Relaxed point defects in Y3GaO6 (Cmc21)

Each is one defect in a periodic cell, named by the atoms that it adds and removes. Nearby atoms may have rearranged, and its site needn't be the most stable one. Unless it was free, the lattice is the bulk crystal's, which may come from another functional.

One interstitial Cu atom (CuGa8O48Y24, charge +1), loosely relaxed in r2SCAN:
81
Lattice="-8.8453 0 5.403 -8.8453 0 -5.403 0 -11.0953 0" pbc="T T T"
Ga -8.872 -3.386 -4.986
O -8.842 -5.095 -4.208
O -8.808 -7.949 -4.124
O -10.282 -2.644 -4.02
O -7.495 -2.575 -4.009
O -10.324 -10.977 -3.927
O -7.426 -10.831 -3.948
Y -13.267 -6.686 -2.691
Y -8.88 -1.15 -2.692
Y -10.57 -4.381 -2.459
Y -11.565 -9.927 -2.445
Y -7.153 -4.376 -2.426
Y -6.097 -9.966 -2.344
Ga -8.827 -7.702 -2.29
Ga -4.46 -2.159 -2.29
Ga -13.292 -2.139 -2.28
O -8.829 -5.993 -1.51
O -4.487 -0.455 -1.497
O -13.316 -0.434 -1.494
O -13.232 -8.703 -1.418
O -4.404 -8.711 -1.398
O -8.875 -3.153 -1.404
O -10.227 -8.479 -1.323
O -7.433 -8.494 -1.316
O -14.694 -2.915 -1.319
O -11.892 -2.92 -1.325
O -5.845 -2.945 -1.309
O -3.066 -2.947 -1.326
O -14.673 -5.702 -1.224
O -11.836 -5.733 -1.219
O -5.833 -5.74 -1.229
O -2.985 -5.739 -1.217
O -10.287 -0.187 -1.228
O -7.454 -0.209 -1.235
Y -0.277 -10.033 -0.053
Y -8.862 -9.958 -0.002
Y -13.25 -4.405 -0.004
Y -4.427 -4.435 0
Y -10.508 -6.689 0.244
Y -7.113 -6.743 0.245
Y -16.018 -6.545 0.25
Y -15.016 -1.205 0.213
Y -11.573 -1.177 0.25
Y -6.169 -1.21 0.246
Y -1.707 -6.716 0.251
Y -2.789 -1.234 0.254
Cu -15.601 -9.322 0.405
Ga -4.401 -8.969 0.424
Ga -13.12 -8.919 0.401
Ga -8.877 -3.42 0.415
O -4.44 -10.678 1.202
O -13.226 -10.61 1.222
O -8.855 -5.119 1.199
O -8.804 -7.947 1.313
O -13.301 -2.364 1.287
O -4.469 -2.42 1.307
O -5.79 -8.181 1.392
O -2.981 -8.208 1.367
O -11.784 -8.145 1.403
O -14.545 -8.049 1.375
O -10.273 -2.634 1.379
O -7.486 -2.632 1.385
O -10.264 -10.923 1.463
O -7.437 -10.934 1.465
O -11.84 -5.354 1.474
O -5.844 -5.384 1.474
O -3.005 -5.393 1.479
O -14.689 -5.287 1.488
Y -13.244 -6.649 2.702
Y -8.872 -1.15 2.68
Y -6.13 -9.957 2.907
Y -11.582 -9.938 2.907
Y -7.135 -4.375 2.924
Y -10.562 -4.378 2.958
Ga -8.82 -7.698 3.129
O -8.827 -6.001 3.918
O -8.855 -3.164 3.996
O -10.228 -8.503 4.066
O -7.392 -8.463 4.108
O -10.383 -0.251 4.146
O -7.513 -0.175 4.18

One interstitial Cu atom (CuGa8O48Y24, charge +3), loosely relaxed in r2SCAN:
81
Lattice="-8.8453 0 5.403 -8.8453 0 -5.403 0 -11.0953 0" pbc="T T T"
Ga -8.747 -3.424 -4.998
O -8.78 -5.109 -4.173
O -8.85 -8.01 -4.079
O -7.128 -2.822 -4.096
O -10.159 -2.64 -4.116
O -10.386 -10.913 -3.891
O -7.456 -0.263 -3.8
Y -4.37 -6.696 -2.665
Y -13.271 -6.631 -2.67
Cu -6.911 -1.608 -2.687
Y -6.123 -9.863 -2.466
Y -11.645 -9.784 -2.455
Y -7.167 -4.594 -2.456
Y -10.498 -4.425 -2.476
Y -9.509 -1.25 -2.484
Ga -13.098 -2.075 -2.364
Ga -4.286 -2.127 -2.36
Ga -8.865 -7.726 -2.265
O -5.935 -2.774 -1.597
O -11.455 -2.529 -1.61
O -13.296 -0.379 -1.567
O -8.808 -6.016 -1.494
O -4.367 -0.447 -1.535
O -4.476 -8.717 -1.416
O -13.332 -8.642 -1.391
O -8.764 -3.201 -1.418
O -14.417 -2.955 -1.38
O -7.498 -8.572 -1.287
O -10.319 -8.36 -1.298
O -3.042 -2.979 -1.323
O -7.381 -0.442 -1.347
O -2.969 -5.754 -1.2
O -14.714 -5.718 -1.197
O -5.808 -5.714 -1.18
O -11.863 -5.566 -1.193
O -10.359 -11.028 -1.106
Y -0.049 -10.001 0.011
Y -4.346 -4.454 0.035
Y -14.832 -1.168 0.008
Y -8.932 -9.824 0.099
Y -13.335 -4.451 0.102
Y -15.988 -6.784 0.221
Y -2.719 -1.172 0.181
Y -10.578 -6.659 0.26
Y -7.142 -6.682 0.297
Y -1.696 -6.746 0.264
Y -11.541 -1.11 0.315
Y -6.07 -1.131 0.346
Ga -13.277 -8.959 0.419
Ga -4.476 -8.913 0.414
Ga -8.794 -3.398 0.429
O -13.303 -10.683 1.164
O -4.494 -10.628 1.166
O -8.804 -5.093 1.22
O -13.188 -2.385 1.232
O -4.382 -2.396 1.227
O -8.894 -7.897 1.326
O -7.448 -10.874 1.398
O -14.733 -8.282 1.386
O -11.897 -8.166 1.392
O -5.85 -8.123 1.402
O -3.08 -8.135 1.377
O -10.194 -2.59 1.374
O -7.391 -2.594 1.381
O -10.266 -10.885 1.539
O -14.661 -5.505 1.504
O -2.97 -5.366 1.487
O -11.836 -5.346 1.526
O -5.805 -5.346 1.488
Y -8.833 -1.127 2.687
Y -6.178 -9.846 2.921
Y -7.067 -4.342 2.943
Y -11.561 -9.908 2.986
Y -10.49 -4.409 2.967
Ga -8.89 -7.678 3.153
O -8.877 -5.987 3.939
O -8.738 -3.129 4.006
O -10.254 -8.512 4.142
O -7.507 -8.491 4.101
O -10.238 -0.19 4.192
O -7.425 -0.139 4.191

One interstitial Cu atom (CuGa8O48Y24, charge -1), loosely relaxed in r2SCAN:
81
Lattice="-8.8453 0 5.403 -8.8453 0 -5.403 0 -11.0953 0" pbc="T T T"
Y -8.85 -9.968 -5.39
Ga -8.899 -3.411 -4.988
O -8.92 -5.128 -4.215
O -8.856 -7.939 -4.115
O -7.487 -2.661 -4.017
O -10.236 -2.603 -3.954
O -10.225 -10.874 -3.851
O -7.424 -10.931 -3.929
Cu -5.292 -2.708 -2.828
Y -8.838 -1.162 -2.679
Y -10.624 -4.374 -2.477
Y -6.087 -9.994 -2.436
Y -11.556 -9.923 -2.389
Y -7.273 -4.536 -2.43
Ga -8.833 -7.746 -2.291
Ga -13.323 -2.15 -2.262
O -8.847 -6.043 -1.504
O -13.277 -8.705 -1.4
O -4.396 -8.682 -1.401
O -8.907 -3.219 -1.423
O -14.754 -2.963 -1.411
O -11.912 -2.958 -1.358
O -13.323 -0.458 -1.45
O -10.221 -8.493 -1.296
O -7.428 -8.521 -1.341
O -14.724 -5.785 -1.271
O -11.853 -5.79 -1.261
O -5.873 -5.812 -1.259
O -3.028 -5.743 -1.255
O -6.005 -3.063 -1.192
O -4.442 -0.322 -1.187
O -10.275 -0.216 -1.19
O -7.425 -0.222 -1.241
O -2.917 -2.951 -1.07
Y -13.307 -4.472 -0.073
Y -4.46 -4.395 -0.054
Y -8.809 -9.99 -0.015
Y -7.119 -6.783 0.241
Y -16.002 -6.747 0.219
Y -10.554 -6.725 0.242
Y -1.734 -6.718 0.235
Y -6.125 -1.253 0.192
Y -15.03 -1.187 0.186
Y -11.593 -1.185 0.325
Ga -13.299 -8.955 0.42
Ga -4.38 -9.009 0.415
Ga -8.852 -3.453 0.396
Y -2.736 -1.122 0.438
O -13.394 -2.495 0.933
O -13.309 -10.638 1.224
O -8.864 -5.16 1.181
O -8.839 -7.957 1.294
O -4.451 -2.396 1.323
O -4.34 -10.615 1.385
O -14.691 -8.175 1.385
O -11.885 -8.169 1.366
O -5.805 -8.216 1.358
O -3.009 -8.164 1.388
O -5.866 -5.398 1.442
O -3.043 -5.368 1.445
O -10.24 -2.679 1.354
O -7.493 -2.652 1.385
O -7.375 -10.957 1.453
O -10.164 -10.83 1.472
O -14.747 -5.393 1.451
O -11.874 -5.371 1.452
Y -13.292 -6.698 2.675
Y -4.441 -6.706 2.651
Y -8.86 -1.142 2.676
Y -6.119 -9.959 2.932
Y -11.524 -9.915 2.924
Y -7.179 -4.414 2.906
Y -10.582 -4.387 2.955
Ga -8.842 -7.708 3.114
Ga -12.186 -1.562 3.072
O -8.873 -6 3.888
O -8.859 -3.182 3.993
O -10.226 -8.487 4.092
O -7.442 -8.487 4.073
O -7.477 -0.174 4.148
O -10.283 -0.204 4.264

One interstitial Cu atom (CuGa8O48Y24, atomic moments summing to 0.8 μB), loosely relaxed in r2SCAN:
81
Lattice="-8.8453 0 5.403 -8.8453 0 -5.403 0 -11.0953 0" pbc="T T T"
Ga -8.856 -3.372 -4.99
O -8.826 -5.084 -4.211
O -8.852 -7.936 -4.125
O -10.274 -2.637 -4.026
O -7.48 -2.562 -4.015
O -10.31 -10.974 -3.945
O -7.468 -10.822 -3.916
Y -8.87 -1.139 -2.702
Y -11.536 -9.914 -2.466
Y -10.557 -4.375 -2.463
Y -7.145 -4.363 -2.436
Y -6.103 -9.946 -2.343
Ga -8.806 -7.699 -2.297
Ga -13.275 -2.142 -2.279
Ga -4.462 -2.144 -2.291
O -13.11 -8.638 -1.518
O -8.822 -5.991 -1.517
O -13.278 -0.443 -1.49
O -4.403 -8.721 -1.388
O -8.866 -3.154 -1.405
O -4.502 -0.47 -1.441
O -10.194 -8.487 -1.328
O -7.44 -8.493 -1.28
O -14.684 -2.908 -1.318
O -11.879 -2.925 -1.324
O -5.842 -2.944 -1.306
O -3.063 -2.941 -1.333
O -14.683 -5.719 -1.223
O -11.835 -5.715 -1.236
O -5.849 -5.738 -1.228
O -3 -5.73 -1.227
O -10.274 -0.183 -1.229
O -7.451 -0.21 -1.22
Y -0.247 -10.009 -0.06
Y -8.84 -9.968 0.007
Y -13.258 -4.399 -0.007
Y -4.436 -4.428 -0.013
Y -10.566 -6.737 0.222
Y -1.71 -6.707 0.239
Y -2.784 -1.216 0.246
Y -14.993 -1.138 0.216
Cu -15.47 -9.391 0.349
Ga -13.238 -9.054 0.331
Y -7.134 -6.728 0.254
Y -16.01 -6.594 0.276
Y -11.557 -1.17 0.259
Y -6.155 -1.189 0.264
Ga -4.413 -8.968 0.434
Ga -8.872 -3.422 0.415
O -4.422 -10.669 1.226
O -8.854 -5.122 1.197
O -13.092 -10.733 1.319
O -11.913 -8.181 1.323
O -2.982 -8.186 1.335
O -8.853 -7.938 1.304
O -13.302 -2.395 1.289
O -4.458 -2.417 1.305
O -5.806 -8.173 1.396
O -10.273 -2.643 1.377
O -7.483 -2.629 1.384
O -10.227 -10.917 1.469
O -7.405 -10.918 1.494
O -11.847 -5.379 1.464
O -5.852 -5.364 1.473
O -2.998 -5.368 1.464
O -14.685 -5.285 1.48
O -14.707 -8.042 1.567
Y -13.269 -6.677 2.69
Y -4.411 -6.677 2.694
Y -8.863 -1.153 2.678
Y -11.582 -9.93 2.893
Y -10.57 -4.381 2.939
Y -7.136 -4.37 2.939
Y -6.102 -9.947 2.992
Ga -8.845 -7.676 3.121
O -8.843 -5.98 3.911
O -8.864 -3.17 3.991
O -10.253 -8.476 4.052
O -7.451 -8.458 4.105
O -10.385 -0.231 4.14
O -7.559 -0.221 4.181

One interstitial Cu atom (CuGa8O48Y24, charge +2, atomic moments summing to 0.9 μB), loosely relaxed in r2SCAN:
81
Lattice="-8.8453 0 5.403 -8.8453 0 -5.403 0 -11.0953 0" pbc="T T T"
Ga -8.875 -3.387 -4.968
O -8.838 -5.096 -4.2
O -8.832 -7.933 -4.119
O -10.286 -2.661 -3.998
O -7.487 -2.577 -3.995
O -10.356 -11.033 -3.865
O -7.415 -10.778 -3.945
Y -13.283 -6.669 -2.68
Y -8.885 -1.183 -2.658
Y -11.566 -9.944 -2.407
Y -10.576 -4.393 -2.44
Y -7.152 -4.399 -2.427
Y -6.105 -9.962 -2.345
Ga -8.836 -7.698 -2.281
Ga -4.46 -2.168 -2.281
Ga -13.283 -2.136 -2.282
O -8.832 -5.993 -1.497
O -4.479 -0.457 -1.516
O -13.296 -0.424 -1.525
O -13.233 -8.707 -1.433
O -4.401 -8.701 -1.441
O -8.875 -3.16 -1.387
O -10.225 -8.488 -1.303
O -7.433 -8.49 -1.321
O -5.848 -2.956 -1.308
O -14.718 -2.863 -1.319
O -11.9 -2.931 -1.31
O -3.066 -2.949 -1.313
O -14.672 -5.661 -1.221
O -11.842 -5.746 -1.204
O -5.836 -5.749 -1.227
O -3.004 -5.741 -1.226
O -10.269 -0.193 -1.196
O -7.451 -0.208 -1.235
Y -8.854 -9.96 0.004
Y -13.249 -4.415 0.004
Y -4.443 -4.446 0.006
Y -0.446 -9.94 0.096
Cu -15.628 -9.542 0.095
Y -7.118 -6.735 0.245
Y -16.02 -6.565 0.231
Y -14.984 -1.255 0.242
Y -6.174 -1.232 0.238
Y -10.513 -6.686 0.259
Y -1.703 -6.674 0.254
Y -2.795 -1.262 0.258
Y -11.56 -1.186 0.259
Ga -13.12 -8.953 0.379
Ga -4.349 -8.964 0.381
Ga -8.88 -3.411 0.437
O -4.446 -10.673 1.162
O -13.214 -10.647 1.184
O -14.708 -8.268 1.219
O -8.87 -5.113 1.214
O -2.906 -8.267 1.324
O -5.737 -8.162 1.34
O -8.802 -7.954 1.317
O -13.302 -2.384 1.294
O -4.474 -2.429 1.307
O -11.848 -8.134 1.408
O -10.251 -2.598 1.423
O -7.49 -2.621 1.401
O -7.444 -10.964 1.494
O -10.252 -10.918 1.491
O -14.683 -5.373 1.497
O -5.862 -5.378 1.482
O -3.017 -5.4 1.488
O -11.842 -5.347 1.483
Y -13.237 -6.661 2.711
Y -8.876 -1.122 2.714
Y -6.059 -9.924 2.771
Y -11.583 -9.946 2.909
Y -7.143 -4.354 2.928
Y -10.559 -4.366 2.96
Ga -8.804 -7.677 3.126
O -8.834 -5.981 3.926
O -7.265 -8.329 4.037
O -8.849 -3.118 4.02
O -10.209 -8.482 4.057
O -10.364 -0.216 4.192
O -7.433 -10.975 4.309
